Relaxed point defects in ZnSnSbAs (Cc)

Each is one defect in a periodic cell, named by the atoms that it adds and removes. Nearby atoms may have rearranged, and its site needn't be the most stable one. Unless it was free, the lattice is the bulk crystal's, which may come from another functional.

One As vacancy (As11Sb12Sn12Zn12, charge -3), loosely relaxed in r2SCAN+rVV10:
47
Lattice="-4.2725 -8.5743 6.0635 4.2725 -8.5743 -6.0635 8.5898 -4.2871 6.062" pbc="T T T"
Sb 4.231 -9.425 -4.566
Sn 2.568 -5.195 -3.192
Sn 6.629 -9.472 -3.064
Zn 2.133 -9.824 -2.924
Sb 2.107 -7.533 -1.58
Sb 6.398 -11.824 -1.519
As 2.121 -11.735 -1.353
Zn 4.192 -11.59 -0.075
Sn 4.477 -7.569 -0.06
Sn 8.756 -11.821 0.044
Sn 0.204 -3.277 -0.01
Sn 0.44 -13.205 0.841
Sb 0.02 -10.071 1.264
As 8.79 -13.996 1.545
Sb 4.333 -13.741 1.506
As 4.473 -9.702 1.506
As 0.208 -5.504 1.466
Sb 4.277 -5.215 1.483
Sb 8.585 -9.462 1.554
Zn 2.067 -13.889 2.899
Zn -2.044 -9.803 2.912
Zn 6.429 -9.75 3.01
Sn 2.242 -9.522 2.952
Zn 2.129 -5.419 3.019
Sn 6.637 -5.233 3.005
Zn 6.408 -18.129 3.132
Sn 6.631 -13.93 3.099
Sn -1.869 -5.148 3.076
Sb -2.094 -7.609 4.438
As 6.587 -20.197 4.489
As 2.351 -15.849 4.451
As -1.956 -11.671 4.521
As 6.638 -11.698 4.531
Sb 6.407 -7.579 4.548
As 2.351 -7.37 4.51
Sb 2.179 -11.832 4.552
Sb 6.724 -16.131 4.808
Zn 8.589 -20.118 5.89
Zn 4.353 -15.963 5.927
Zn -0.006 -11.608 6.036
Sn 4.516 -11.83 6.099
Zn 8.578 -11.845 6.064
Sn 0.211 -7.52 6.059
Zn 4.271 -7.348 6.093
As 4.508 -14.037 7.537
As 0.258 -9.679 7.569
Sb 4.318 -9.495 7.643

One As vacancy (As11Sb12Sn12Zn12, charge +1), relaxed in r2SCAN+rVV10:
47
Lattice="-4.2725 -8.5743 6.0635 4.2725 -8.5743 -6.0635 8.5898 -4.2871 6.062" pbc="T T T"
Sb 4.227 -9.569 -4.5
Sn 2.7 -5.184 -3.278
Sn 6.631 -9.576 -3.04
Sb 2.16 -7.498 -1.602
Sb 6.369 -11.912 -1.516
As 2.188 -11.661 -1.425
Sn 0.245 -3.32 -0.076
Sn 8.717 -11.842 0.039
Zn 4.204 -11.607 -0.048
Sn 4.442 -7.595 0.02
Sn 0.104 -12.135 0.235
Sb 0.056 -9.573 1.448
As 8.771 -14.036 1.488
Sb 4.317 -13.798 1.466
As 4.541 -9.748 1.512
As 0.229 -5.449 1.501
Sb 4.273 -5.228 1.501
Sb 8.7 -9.532 1.625
Zn -2.077 -9.707 2.978
Sn 2.382 -9.565 3.011
Zn 2.156 -5.486 3.03
Sn 6.633 -5.256 3.011
Sn -1.926 -5.163 3.007
Zn 6.397 -18.261 3.05
Zn 10.638 -14.018 3.068
Sn 6.671 -13.851 3.062
Zn 6.452 -9.731 3.056
Zn 2.556 -14.076 3.335
As -1.897 -11.669 4.438
As 6.55 -20.236 4.512
As 6.635 -11.674 4.537
Sb -2.102 -7.543 4.492
As 2.355 -7.417 4.52
Sb 6.41 -16.175 4.625
As 2.357 -16.069 4.618
Sb 2.11 -11.866 4.589
Sb 6.427 -7.583 4.554
Zn 8.552 -20.614 5.778
Zn 8.578 -11.644 6.017
Zn 4.281 -15.996 6.146
Sn 4.501 -11.867 6.088
Zn -0.08 -11.647 6.057
Sn 0.222 -7.602 6.062
Zn 4.267 -7.393 6.062
As 4.523 -14.018 7.584
As 0.221 -9.747 7.566
Sb 4.277 -9.516 7.6

One As vacancy (As11Sb12Sn12Zn12, charge -1), relaxed in r2SCAN+rVV10:
47
Lattice="-4.2725 -8.5743 6.0635 4.2725 -8.5743 -6.0635 8.5898 -4.2871 6.062" pbc="T T T"
Sb 4.217 -9.479 -4.51
Sn 2.876 -5.224 -3.143
Sn 6.608 -9.55 -3.027
Sb 2.072 -7.486 -1.551
Sb 6.399 -11.887 -1.496
As 2.262 -11.614 -1.543
Zn 4.207 -11.59 -0.061
Sn 4.387 -7.617 0.02
Sn 0.202 -3.266 -0.025
Sn 0.292 -12.458 0.145
Sn 8.743 -11.808 0.057
Sb 0.012 -9.778 1.34
As 8.746 -14.023 1.474
Sb 4.267 -13.782 1.478
As 4.524 -9.752 1.543
As 0.214 -5.464 1.462
Sb 4.271 -5.231 1.505
Sb 8.804 -9.537 1.688
Zn -2.064 -9.765 2.963
Zn 6.507 -9.716 3.018
Sn 2.297 -9.566 2.96
Zn 2.125 -5.454 3.023
Sn 6.637 -5.238 3.019
Sn -1.891 -5.143 2.995
Zn 6.404 -18.228 3.051
Zn 10.632 -13.959 3.074
Sn 6.635 -13.856 3.063
Zn 2.488 -14.08 3.346
Sb -2.095 -7.557 4.432
As 6.576 -20.206 4.517
As -1.973 -11.673 4.501
As 6.621 -11.663 4.522
As 2.315 -7.414 4.497
Sb 6.498 -16.166 4.643
Sb 2.075 -11.848 4.587
Sb 6.402 -7.574 4.554
As 2.354 -16.069 4.668
Zn 8.608 -20.416 5.831
Zn 4.236 -7.385 6.037
Sn 4.488 -11.867 6.065
Zn 8.544 -11.746 6.07
Zn -0.119 -11.625 6.073
Sn 0.19 -7.582 6.055
Zn 4.342 -16.045 6.152
As 4.514 -14.024 7.567
As 0.207 -9.722 7.58
Sb 4.289 -9.517 7.586

One As vacancy (As11Sb12Sn12Zn12, charge -2, atomic moments summing to 0.5 μB), relaxed in r2SCAN+rVV10:
47
Lattice="-4.2725 -8.5743 6.0635 4.2725 -8.5743 -6.0635 8.5898 -4.2871 6.062" pbc="T T T"
Sb 4.234 -9.504 -4.522
Sn 6.602 -9.515 -2.979
Sb 2.131 -7.477 -1.587
Sb 6.397 -11.881 -1.463
As 2.288 -11.623 -1.524
Zn 4.21 -11.662 0.013
Sn 4.436 -7.645 0.011
Zn 0.009 -7.477 -0.012
Sn 0.267 -3.294 -0.044
Sn 8.758 -11.794 0.071
Sn 0.318 -12.482 0.178
Sb 0.049 -9.786 1.354
As 8.718 -14.005 1.494
As 0.231 -5.485 1.468
Sb 4.283 -5.241 1.497
Sb 4.043 -13.789 1.613
As 4.523 -9.761 1.564
Sb 8.818 -9.518 1.688
Sn -1.23 -13.818 2.879
Zn 1.728 -14.05 3.05
Sn 6.541 -13.855 3.036
Zn -2.054 -9.789 2.953
Zn 6.528 -9.732 3.009
Sn 2.306 -9.552 3.014
Zn 2.145 -5.442 3.036
Sn -1.879 -5.154 3.011
Sn 6.654 -5.241 3.016
Zn 6.408 -18.211 3.062
Zn 10.629 -13.977 3.069
Sb -2.061 -7.58 4.44
As 6.59 -20.206 4.516
As -1.888 -11.704 4.481
As 6.654 -11.677 4.524
As 2.332 -7.387 4.541
As 2.336 -15.938 4.59
Sb 2.12 -11.885 4.564
Sb 6.448 -7.583 4.556
Sb 6.525 -16.144 4.65
Zn 8.628 -20.418 5.832
Zn 4.321 -16.039 6.1
Sn 4.515 -11.861 6.053
Zn -0.038 -11.605 6.076
Sn 0.194 -7.523 6.115
Zn 4.283 -7.374 6.059
As 4.528 -14.027 7.554
As 0.199 -9.704 7.601
Sb 4.305 -9.519 7.597

One Sb vacancy (As12Sb11Sn12Zn12, charge +3), relaxed in r2SCAN+rVV10:
47
Lattice="-4.2725 -8.5743 6.0635 4.2725 -8.5743 -6.0635 8.5898 -4.2871 6.062" pbc="T T T"
Sb 4.286 -9.474 -4.516
Sn 2.301 -4.888 -3.258
Sn 6.674 -9.639 -3.058
Sb 6.465 -11.959 -1.532
As 2.373 -11.743 -1.506
Sn 0.183 -11.838 -0.067
Sn 8.817 -11.892 -0.025
Zn 4.338 -11.728 -0.048
Sn 0.132 -3.269 0.004
Sn 4.938 -7.613 0.226
As 0.21 -13.974 1.498
As 8.729 -13.997 1.533
Sb 4.274 -13.842 1.472
As 4.493 -9.815 1.468
Sb 8.494 -9.558 1.506
Sb 0.06 -9.547 1.519
As 0.245 -5.42 1.506
Sb 4.297 -5.238 1.516
Zn 10.707 -14.438 2.796
Zn 6.436 -18.355 3.023
Zn 2.156 -13.969 2.996
Sn 6.587 -13.853 3.043
Zn -2.105 -9.791 3.008
Zn 2.163 -5.535 3.03
Sn -1.918 -5.338 3.04
Zn 6.391 -9.73 3.075
Sn 2.396 -9.533 3.059
Sn 6.683 -5.251 3.063
As 2.402 -15.979 4.4
As 6.671 -20.244 4.542
Sb 6.39 -16.205 4.53
Sb 2.175 -11.888 4.536
As 6.61 -11.682 4.511
As -1.92 -11.666 4.64
Sb -2.147 -7.674 4.583
Sb 6.377 -7.591 4.562
As 2.38 -7.404 4.556
Zn 8.566 -20.207 6.075
Zn 4.272 -15.9 6.057
Sn 4.493 -11.857 6.095
Zn 0.091 -11.665 6.065
Sn 0.236 -7.628 6.055
Zn 4.272 -7.363 6.111
Zn 8.248 -11.648 6.265
As 4.53 -14.025 7.583
As 0.261 -9.769 7.561
Sb 4.311 -9.515 7.605

One Sb vacancy (As12Sb11Sn12Zn12, charge -3), relaxed in r2SCAN+rVV10:
47
Lattice="-4.2725 -8.5743 6.0635 4.2725 -8.5743 -6.0635 8.5898 -4.2871 6.062" pbc="T T T"
Sb 4.305 -9.393 -4.522
Sn 6.645 -9.493 -2.942
Sn 2.104 -5.961 -2.409
Sb 6.433 -11.906 -1.497
As 2.383 -11.759 -1.498
Zn 0.417 -7.161 -0.417
Sn 4.04 -7.672 -0.311
Sn 8.801 -11.786 0.018
Sn 0.281 -3.202 0.002
Zn 0.036 -15.734 0.074
Zn 4.314 -11.636 0.074
Sn 0.265 -11.879 0.171
Sb 0.067 -9.278 1.315
As 0.286 -5.453 1.385
Sb 4.305 -5.338 1.404
As 8.755 -13.986 1.505
As 4.495 -9.665 1.498
Sb 4.226 -13.819 1.579
Sb 8.697 -9.51 1.617
As -0.085 -13.965 1.752
Zn 10.754 -14.395 2.835
Zn 6.453 -9.769 2.941
Zn 1.999 -14.127 3.043
Zn -2.023 -9.799 2.964
Sn 2.339 -9.551 2.982
Zn 2.197 -5.442 2.969
Sn -1.835 -5.282 2.982
Sn 6.634 -5.268 2.982
Zn 6.444 -18.316 3.057
Sn 6.617 -13.856 3.069
As 6.69 -20.265 4.543
As -1.922 -11.862 4.455
Sb 2.111 -11.886 4.545
As 6.733 -11.663 4.507
Sb -2.151 -7.627 4.547
Sb 6.485 -7.602 4.541
As 2.375 -7.38 4.518
Sb 6.488 -16.181 4.623
As 2.279 -15.967 4.67
Sn 4.542 -11.864 6
Zn 4.325 -7.374 6.045
Zn 4.285 -15.965 6.087
Zn -0.064 -11.678 6.075
Sn 0.229 -7.565 6.075
As 4.55 -14.001 7.56
As 0.212 -9.742 7.587
Sb 4.33 -9.535 7.579

One Sb vacancy (As12Sb11Sn12Zn12, charge +1), relaxed in r2SCAN+rVV10:
47
Lattice="-4.2725 -8.5743 6.0635 4.2725 -8.5743 -6.0635 8.5898 -4.2871 6.062" pbc="T T T"
Sb 4.305 -9.51 -4.534
Sn 6.676 -9.545 -3.015
Sn 2.529 -5.577 -2.704
Sb 6.431 -11.895 -1.51
As 2.323 -11.747 -1.448
Sn 4.268 -7.371 -0.357
Sn 0.137 -11.91 0.048
Sn 8.787 -11.852 0.017
Zn 4.314 -11.57 0.009
Sn 0.199 -3.295 -0.026
As 4.481 -9.522 1.291
Sb 4.3 -5.18 1.433
As 8.76 -14.017 1.517
Sb 4.339 -13.75 1.484
Sb 0.055 -9.534 1.527
As 0.24 -5.423 1.53
As 0.251 -14.06 1.57
Sb 8.77 -9.599 1.677
Zn 10.734 -14.451 2.815
Zn 6.435 -9.671 2.889
Zn 6.441 -18.371 3.041
Zn 2.248 -14.057 3.014
Zn -2.107 -9.848 3.024
Sn 2.461 -9.532 2.994
Zn 2.225 -5.458 3.016
Sn -1.937 -5.326 3.05
Sn 6.633 -5.303 3.007
Sn 6.638 -13.867 3.063
As 6.594 -11.627 4.448
Sb 2.141 -11.877 4.514
Sb 6.405 -7.625 4.546
As 2.387 -7.386 4.511
Sb 6.397 -16.226 4.563
As 2.389 -15.969 4.554
As -1.895 -11.761 4.562
Sb -2.146 -7.688 4.579
Sn 0.245 -7.537 6.047
Zn 8.549 -20.213 6.077
Zn 4.297 -15.984 6.148
Sn 4.484 -11.884 6.059
Zn 0.023 -11.557 6.075
Zn 4.28 -7.377 6.073
Zn 8.214 -11.634 6.242
As 4.533 -14.034 7.595
As 0.258 -9.673 7.574
Sb 4.296 -9.537 7.588
As 2.364 -11.724 10.59

One Sb vacancy (As12Sb11Sn12Zn12, charge -1), relaxed in r2SCAN+rVV10:
47
Lattice="-4.2725 -8.5743 6.0635 4.2725 -8.5743 -6.0635 8.5898 -4.2871 6.062" pbc="T T T"
Sb 4.338 -9.457 -4.553
Sn 6.673 -9.5 -2.972
Sn 2.347 -5.697 -2.771
Sb 6.433 -11.897 -1.524
As 2.389 -11.661 -1.454
Sn 4.003 -7.695 -0.317
Sn 0.259 -3.227 -0.062
Zn 0.027 -15.847 0
Sn 0.183 -11.902 0.023
Sn 8.784 -11.786 0.002
Zn 4.359 -11.622 0.087
Sb 4.309 -5.344 1.367
As 8.772 -13.968 1.501
Sb 4.289 -13.817 1.534
As 4.576 -9.66 1.487
Sb 0.101 -9.536 1.524
As 0.285 -5.373 1.496
As 0.167 -13.996 1.583
Sb 8.697 -9.481 1.563
Zn 10.766 -14.343 2.815
Zn 6.439 -18.34 3.041
Zn 2.146 -14.102 3.041
Zn -2.095 -9.792 3.012
Zn 6.499 -9.725 2.961
Sn 2.484 -9.58 3.034
Zn 2.27 -5.454 2.996
Sn 6.609 -5.266 2.974
Sn -1.874 -5.239 3.036
Sn 6.647 -13.858 3.057
As -1.896 -11.782 4.456
As 6.657 -11.654 4.501
Sb -2.109 -7.622 4.534
Sb 6.458 -7.595 4.536
As 2.392 -7.393 4.515
Sb 6.395 -16.192 4.581
As 2.22 -15.966 4.619
Sb 2.135 -11.904 4.558
Zn 4.197 -15.938 6.078
Sn 4.501 -11.857 6.069
Zn -0.051 -11.672 6.076
Sn 0.257 -7.582 6.064
Zn 4.32 -7.351 6.052
Zn 8.316 -11.636 6.257
As 4.534 -14.017 7.575
As 0.234 -9.747 7.568
Sb 4.33 -9.498 7.596
As 2.391 -11.699 10.593

One Sb vacancy (As12Sb11Sn12Zn12, charge -2, atomic moments summing to 0.5 μB), relaxed in r2SCAN+rVV10:
47
Lattice="-4.2725 -8.5743 6.0635 4.2725 -8.5743 -6.0635 8.5898 -4.2871 6.062" pbc="T T T"
Sb 4.301 -9.439 -4.5
Sn 6.661 -9.501 -2.946
Sn 2.107 -5.799 -2.519
Sb 6.424 -11.904 -1.495
As 2.348 -11.743 -1.45
Sn 4.025 -7.685 -0.299
Zn 0.278 -7.205 -0.294
Sn 8.795 -11.794 0.01
Sn 0.277 -3.196 -0.023
Zn 0.014 -15.803 0.066
Sn 0.178 -11.909 0.139
Zn 4.313 -11.632 0.08
Sb 0.08 -9.355 1.369
As 0.327 -5.415 1.413
Sb 4.32 -5.34 1.393
As 8.752 -13.992 1.492
As 4.513 -9.667 1.496
Sb 4.234 -13.823 1.562
Sb 8.67 -9.488 1.568
As -0.016 -14.01 1.736
Zn 10.721 -14.41 2.844
Zn 6.458 -9.751 2.94
Zn 6.453 -18.337 3.043
Zn -2.044 -9.766 2.977
Sn 2.38 -9.572 2.997
Zn 2.249 -5.439 2.99
Sn -1.827 -5.275 2.993
Sn 6.639 -5.269 2.977
Zn 2.053 -14.118 3.062
Sn 6.625 -13.859 3.054
As -1.897 -11.788 4.461
As 6.735 -11.657 4.48
Sb 6.48 -7.602 4.534
As 2.379 -7.392 4.509
Sb 6.433 -16.193 4.592
Sb 2.141 -11.895 4.558
Sb -2.138 -7.618 4.556
As 2.253 -15.971 4.656
Sn 4.564 -11.85 6.02
Zn 4.318 -7.377 6.036
Zn 4.252 -15.933 6.079
Zn -0.038 -11.677 6.084
Sn 0.242 -7.575 6.07
As 4.558 -13.994 7.56
As 0.225 -9.745 7.583
Sb 4.348 -9.523 7.586
As 2.408 -11.699 10.601

One Zn vacancy (As12Sb12Sn12Zn11, charge -2), loosely relaxed in r2SCAN+rVV10:
47
Lattice="-4.2725 -8.5743 6.0635 4.2725 -8.5743 -6.0635 8.5898 -4.2871 6.062" pbc="T T T"
Sb 4.354 -9.33 -4.771
Zn 2.257 -9.714 -3.145
Sn 6.587 -9.581 -3.07
Sn 2.44 -5.208 -3.064
As 2.364 -11.642 -1.57
Sb 2.14 -7.585 -1.565
Sb 6.447 -11.903 -1.503
Sn 8.888 -11.869 -0.077
Sn 0.249 -11.893 0.047
Zn 4.274 -11.698 -0.007
Sn 4.501 -7.606 -0.028
Zn 0.016 -7.397 0.002
Sn 0.186 -3.28 0.068
As 0.203 -14.179 1.361
As 8.822 -14.015 1.472
Sb 4.291 -13.855 1.52
As 4.499 -9.758 1.502
Sb 8.617 -9.553 1.507
As 0.187 -5.476 1.53
Sb 4.281 -5.266 1.5
Sb -0.052 -9.519 1.573
Zn 2.063 -14.046 2.968
Sn 6.677 -13.867 3.008
Zn 6.456 -9.771 3.014
Sn 2.349 -9.552 3.036
Zn 2.139 -5.486 3.033
Sn 6.633 -5.243 3.033
Zn 6.465 -18.445 3.083
Sn -1.924 -5.358 3.144
Zn -2.207 -9.619 3.175
Sb 6.479 -16.208 4.546
As 2.375 -15.979 4.505
Sb 2.138 -11.913 4.545
As 6.661 -11.708 4.523
Sb 6.439 -7.62 4.535
As -1.96 -11.66 4.563
As 2.323 -7.412 4.562
Sb -2.495 -7.565 4.872
Zn 4.317 -15.968 6.048
Sn 0.113 -7.634 6.03
Sn 4.511 -11.879 6.067
Zn -0.011 -11.65 6.074
Zn 4.293 -7.391 6.062
As 4.514 -14.038 7.576
As 0.247 -9.754 7.611
Sb 4.326 -9.534 7.602
As 2.604 -11.754 10.682

One Zn vacancy (As12Sb12Sn12Zn11, charge -1, atomic moments summing to 0.6 μB), loosely relaxed in r2SCAN+rVV10:
47
Lattice="-4.2725 -8.5743 6.0635 4.2725 -8.5743 -6.0635 8.5898 -4.2871 6.062" pbc="T T T"
Sb 4.332 -9.353 -4.731
Zn 2.208 -9.716 -3.128
Sn 6.606 -9.571 -3.071
Sn 2.418 -5.233 -3.077
As 2.382 -11.662 -1.568
Sb 6.443 -11.901 -1.512
Sb 2.136 -7.597 -1.543
Sn 8.887 -11.862 -0.086
Sn 0.238 -11.88 0.005
Zn 4.287 -11.691 -0.002
Sn 4.508 -7.603 -0.021
Zn 0.01 -7.39 -0.001
Sn 0.177 -3.284 0.03
As 0.244 -14.139 1.399
As 8.811 -14.006 1.465
Sb 4.3 -13.855 1.507
As 4.504 -9.757 1.5
Sb 8.603 -9.554 1.502
As 0.194 -5.468 1.531
Sb 4.277 -5.266 1.505
Sb -0.052 -9.514 1.584
Zn 2.114 -14.047 2.992
Sn 6.676 -13.863 3.007
Zn 6.453 -9.773 3.016
Sn 2.359 -9.555 3.031
Zn 2.143 -5.488 3.037
Sn 6.631 -5.234 3.031
Zn 6.468 -18.462 3.077
Sn -1.938 -5.367 3.116
Zn -2.205 -9.631 3.169
Sb 6.466 -16.209 4.534
As 2.382 -15.979 4.513
As 6.661 -11.709 4.525
Sb 6.425 -7.613 4.525
Sb 2.13 -11.907 4.552
As -1.948 -11.672 4.554
As 2.324 -7.415 4.557
Sb -2.51 -7.559 4.9
Sn 0.12 -7.638 6.022
Zn 4.322 -15.962 6.054
Sn 4.511 -11.882 6.06
Zn -0.014 -11.656 6.079
Zn 4.292 -7.384 6.056
As 4.516 -14.029 7.585
As 0.252 -9.756 7.603
Sb 4.315 -9.539 7.594
As 2.617 -11.754 10.7

One Sn vacancy (As12Sb12Sn11Zn12, charge -4), loosely relaxed in r2SCAN+rVV10:
47
Lattice="-4.2725 -8.5743 6.0635 4.2725 -8.5743 -6.0635 8.5898 -4.2871 6.062" pbc="T T T"
Sb 4.233 -9.52 -4.527
Sn 6.605 -9.536 -3.007
Zn 2.068 -9.587 -2.91
Sb 2.193 -7.174 -1.905
Sb 6.434 -11.921 -1.518
As 2.333 -11.641 -1.533
Zn 0.185 -7.41 -0.189
Sn 4.336 -7.648 -0.13
Sn 0.345 -3.226 -0.073
Zn 4.28 -11.674 0.007
Zn 0.021 -15.811 0.131
Sn 0.253 -12.025 0.123
Sn 8.749 -11.783 0.089
Sb 0.011 -9.513 1.443
As 0.223 -5.45 1.401
Sb 4.311 -5.274 1.443
As 8.778 -14.036 1.487
As 4.542 -9.741 1.512
Sb 4.24 -13.834 1.564
As -0.132 -14.013 1.767
Sb 8.953 -9.609 1.804
Zn 6.577 -9.734 2.905
Zn 1.984 -14.13 2.984
Sn 6.646 -13.873 3.045
Sn 2.364 -9.589 2.999
Zn 2.149 -5.473 2.955
Sn 6.635 -5.259 3.037
Sn -1.873 -5.225 3.011
Zn 6.437 -18.328 3.083
Zn -2.071 -9.817 3.124
As -1.933 -11.91 4.345
As 6.666 -11.674 4.501
As 2.357 -7.407 4.506
As 6.641 -20.272 4.588
Sb 6.448 -16.187 4.637
As 2.379 -15.995 4.62
Sb 2.111 -11.922 4.56
Sb -2.171 -7.576 4.554
Sb 6.476 -7.616 4.551
Sn 4.517 -11.916 6.037
Zn -0.153 -11.622 5.988
Zn 4.305 -7.393 6.037
Sn 0.208 -7.583 6.065
Zn 4.281 -16.124 6.236
As 4.539 -14.045 7.604
As 0.22 -9.752 7.582
Sb 4.311 -9.561 7.578

One Sn vacancy (As12Sb12Sn11Zn12, charge -3, atomic moments summing to 0.5 μB), relaxed in r2SCAN+rVV10:
47
Lattice="-4.2725 -8.5743 6.0635 4.2725 -8.5743 -6.0635 8.5898 -4.2871 6.062" pbc="T T T"
Sb 4.266 -9.504 -4.554
Sn 6.615 -9.54 -3.008
Sb 2.09 -7.202 -1.879
Sb 6.43 -11.915 -1.51
As 2.339 -11.636 -1.536
Sn 4.353 -7.583 -0.137
Zn 0.106 -7.373 -0.139
Sn 0.319 -3.253 -0.062
Zn 4.28 -11.664 0.007
Zn 0.025 -15.802 0.109
Sn 0.249 -12.002 0.098
Sn 8.751 -11.792 0.076
Sb 0.026 -9.518 1.447
As 0.215 -5.441 1.447
As 8.774 -14.034 1.489
As 4.52 -9.706 1.475
Sb 4.308 -5.25 1.472
Sb 4.244 -13.824 1.554
As -0.105 -13.989 1.735
Sb 8.958 -9.639 1.815
Zn 6.565 -9.735 2.878
Zn 1.999 -14.124 2.974
Sn 6.638 -13.871 3.048
Sn 2.371 -9.58 3.01
Zn 2.153 -5.47 2.981
Sn 6.639 -5.262 3.049
Sn -1.899 -5.239 3.015
Zn 6.437 -18.335 3.086
Zn 10.692 -13.925 3.062
Zn -2.071 -9.861 3.081
As -1.896 -11.934 4.417
As 6.643 -11.665 4.494
Sb -2.164 -7.613 4.549
Sb 6.469 -7.629 4.545
As 2.361 -7.404 4.516
As 6.645 -20.273 4.589
Sb 6.444 -16.194 4.63
As 2.389 -15.993 4.607
Sb 2.122 -11.925 4.551
Sn 4.514 -11.921 6.044
Zn -0.093 -11.622 6.028
Zn 4.308 -7.4 6.04
Sn 0.211 -7.578 6.065
Zn 4.297 -16.123 6.236
As 4.535 -14.056 7.611
As 0.229 -9.736 7.59
Sb 4.298 -9.563 7.579

One interstitial As atom (As13Sb12Sn12Zn12, charge +1), relaxed in r2SCAN+rVV10:
49
Lattice="-4.2725 -8.5743 6.0635 4.2725 -8.5743 -6.0635 8.5898 -4.2871 6.062" pbc="T T T"
Sb 4.215 -9.505 -4.534
Sn 2.389 -5.326 -2.992
Sn 6.507 -9.444 -2.935
As 2.361 -11.695 -1.53
Sb 2.202 -7.674 -1.484
Sb 6.42 -11.813 -1.448
Sn 0.222 -11.88 -0.015
Sn 8.815 -11.879 0.011
Zn 4.256 -11.569 0.022
Sn 4.537 -7.651 0.036
Zn 0.135 -7.403 0.07
Sn 0.184 -3.317 0.083
As 0.194 -14.056 1.469
As 8.788 -14.055 1.474
Sb 0.019 -9.56 1.544
Sb 8.633 -9.533 1.529
Sb 4.297 -13.669 1.563
As 4.515 -9.747 1.6
As 0.223 -5.475 1.556
Sb 4.323 -5.376 1.618
Zn 2.12 -14.27 2.91
Zn 10.677 -14.082 3.026
Sn 6.692 -13.889 3.03
Zn -2.114 -9.762 3.038
Zn 6.506 -9.833 3.035
Sn -1.961 -5.27 3.023
Sn 2.344 -9.526 3.096
Zn 2.059 -5.363 3.127
Sn 6.746 -5.429 3.111
Sb 2.509 -12.085 4.365
Sb 6.485 -16.273 4.483
As -2.026 -11.698 4.519
As 6.901 -11.738 4.502
Sb -2.162 -7.603 4.534
Sb 6.451 -7.752 4.62
As 2.367 -7.344 4.555
As 2.409 -15.937 4.651
Zn 8.553 -20.252 6.029
Sn 4.789 -11.935 6.03
Sn 0.172 -7.347 6.035
Zn 4.429 -15.977 6.067
Zn -0.411 -11.084 6.115
Zn 4.291 -7.395 6.057
As 1.647 -12.062 6.81
Sb 4.296 -9.58 7.521
As 4.599 -14.08 7.573
As 0.074 -9.342 7.697
Zn 2.127 -9.892 8.99
As 2.37 -11.761 10.56

One interstitial As atom (As13Sb12Sn12Zn12, charge +3), loosely relaxed in r2SCAN+rVV10:
49
Lattice="-4.2725 -8.5743 6.0635 4.2725 -8.5743 -6.0635 8.5898 -4.2871 6.062" pbc="T T T"
Sb 4.272 -9.523 -4.571
Sn 2.363 -5.334 -3.079
Zn 2.159 -9.793 -3.037
Sn 6.523 -9.633 -2.917
As 2.379 -11.706 -1.556
Sb 2.184 -7.647 -1.535
Sb 6.405 -11.945 -1.398
Zn 0.03 -15.941 0.004
Sn 0.271 -11.881 -0.008
Sn 8.821 -11.878 0.021
Zn 4.229 -11.599 0.038
Sn 4.52 -7.561 -0.022
Zn 0.099 -7.401 -0.001
Sn 0.183 -3.304 0
As 8.853 -14.052 1.477
As 0.237 -14.031 1.488
As 4.484 -9.689 1.531
Sb -0.005 -9.54 1.486
Sb 8.596 -9.526 1.497
As 0.205 -5.467 1.472
Sb 4.245 -5.191 1.544
Sb 4.286 -13.745 1.571
Zn 2.115 -14.18 3.013
Sn 6.723 -13.848 2.975
Zn 6.456 -9.791 2.973
Sn 2.33 -9.487 3.026
Sn -1.904 -5.3 3.049
Zn 2.02 -5.413 3.073
Sn 6.664 -5.339 3.103
Zn 6.464 -18.236 3.182
As -2.053 -11.699 4.387
As 6.851 -11.69 4.436
Sb 2.282 -11.901 4.52
Sb 6.423 -7.709 4.549
Sb -2.143 -7.648 4.538
As 2.398 -7.348 4.522
Sb 6.473 -16.102 4.593
As 2.419 -16.007 4.565
Sn 4.76 -11.906 5.96
Zn -0.331 -11.596 5.984
Sn 0.234 -7.439 5.986
Zn 4.307 -7.352 6.034
Zn 4.326 -15.954 6.089
As 1.903 -11.468 7.274
As 4.492 -14.01 7.54
Sb 4.341 -9.558 7.5
As 0.155 -9.618 7.563
Zn 6.44 -14.013 9.013
As 2.402 -11.722 10.616

One interstitial As atom (As13Sb12Sn12Zn12, charge -1), relaxed in r2SCAN+rVV10:
49
Lattice="-4.2725 -8.5743 6.0635 4.2725 -8.5743 -6.0635 8.5898 -4.2871 6.062" pbc="T T T"
Sb 4.278 -9.541 -4.582
Sn 6.623 -9.641 -3.062
Zn 2.191 -9.778 -2.989
Sn 2.394 -5.265 -3.016
Sb 6.415 -11.937 -1.459
Sb 2.161 -7.615 -1.494
As 10.732 -11.74 -1.36
As 2.497 -11.601 -1.369
Sn 0.263 -11.903 -0.003
Sn 4.529 -7.58 0.033
Zn 0.039 -7.403 0.046
Sn 0.226 -3.314 -0.032
Sn 8.68 -11.92 0.192
Zn 4.368 -11.635 0.156
As 0.237 -14.063 1.494
Sb 4.32 -13.873 1.507
Sb 0.083 -9.563 1.536
As 0.369 -5.447 1.485
As 8.79 -14.097 1.593
As 4.603 -9.703 1.587
Sb 8.549 -9.59 1.644
Sb 4.419 -5.235 1.564
Zn 2.18 -14.075 2.99
Zn 2.267 -5.482 3.033
Sn 6.85 -5.221 3.003
Sn -1.747 -5.06 3.021
Zn 6.237 -18.477 3.081
Sn 6.629 -13.933 3.099
Sn 2.439 -9.572 3.059
Zn 6.448 -9.755 3.19
Sb -2.481 -7.543 4.187
As 2.328 -16.042 4.469
Sb 2.156 -11.95 4.521
As 2.272 -7.409 4.527
Sb 6.423 -16.292 4.614
As -1.868 -11.683 4.551
As 6.693 -11.745 4.584
Sb 6.422 -7.563 4.571
Sn 4.535 -12.277 5.948
Sn -0.027 -7.588 5.886
Zn 4.239 -7.265 5.896
Zn 8.493 -20.233 6.047
Zn 4.195 -16.258 5.974
Zn 0.055 -11.686 6.101
As 4.638 -14.429 7.427
As 0.194 -9.7 7.505
Sb 4.361 -8.689 8.043
As 3.976 -11.266 8.211
Zn 6.493 -14.14 9.009
